Computed properties of Li2PbNP (P4/mmm)

Li2PbNP was modelled from Li2PbNAs (P4/mmm; itself a randomly generated crystal) by replacing As by P.

How was it computed?
Structure relaxed by PBE in the program VASP. Relaxed separately: the machine-learned potential PET-OMAD-S and PBE+D3(BJ) (GPAW).

Computing times, on virtual CPUs of a shared server
Method | k-points | One run
PBE (VASP) | 9×9×8 | not given
PBE+D3(BJ) (GPAW) | 9×9×8 | 1.8 min on 2 CPUs
r2SCAN+D3(BJ) (GPAW) | 9×9×8 | 2.8 min on 4 CPUs
PET-OMAD-S | n/a | under 1 s on 1 CPU
One run is the wall time to compute the 5-atom cell from scratch, at fixed geometry with those k-points, plus any analysis of its bands, orbitals and charges, which differs between methods.

A machine-learned potential finds that this structure, once disturbed, distorts and gains at least 13 meV per atom. The density of states is a broadened average over interpolated bands, and can be 20% or more from the value at the Fermi level itself. The formation energy's elemental references include orthorhombic P.

Where are the atoms?
data_Li2PbNP
_symmetry_space_group_name_H-M 'P4/mmm'
_symmetry_Int_Tables_number 123
_cell_length_a 4.065
_cell_length_b 4.065
_cell_length_c 4.717
_cell_angle_alpha 90
_cell_angle_beta 90
_cell_angle_gamma 90
loop_
_atom_site_label
_atom_site_fract_x
_atom_site_fract_y
_atom_site_fract_z
Li1 0 0.5 0
N1 0.5 0.5 0
P1 0 0 0.5
Pb1 0.5 0.5 0.5

What does the calculation predict?
Formation energy (eV/atom): PBE gives 0.000, PET-OMAD-S gives −0.022, PBE+D3(BJ) gives −0.064
Volume per atom (Å³): PBE gives 15.59, PET-OMAD-S gives 15.21, PBE+D3(BJ) gives 14.91
Bulk modulus (GPa): PBE gives 64, PET-OMAD-S gives 64
Density of states at E_F (states/eV per atom): PBE gives 0.52, PBE+D3(BJ) gives 0.47
Shear modulus (GPa): PBE gives 35, PET-OMAD-S gives 31
Highest phonon at Γ (cm⁻¹): PBE gives 583, PET-OMAD-S gives 574

It has no band gap in PBE, and the states at the Fermi level are mainly N p and P p.

What is known of its stability?
At 0 K, PBE finds it unstable, with imaginary vibration at the zone centre (down to 58i cm⁻¹).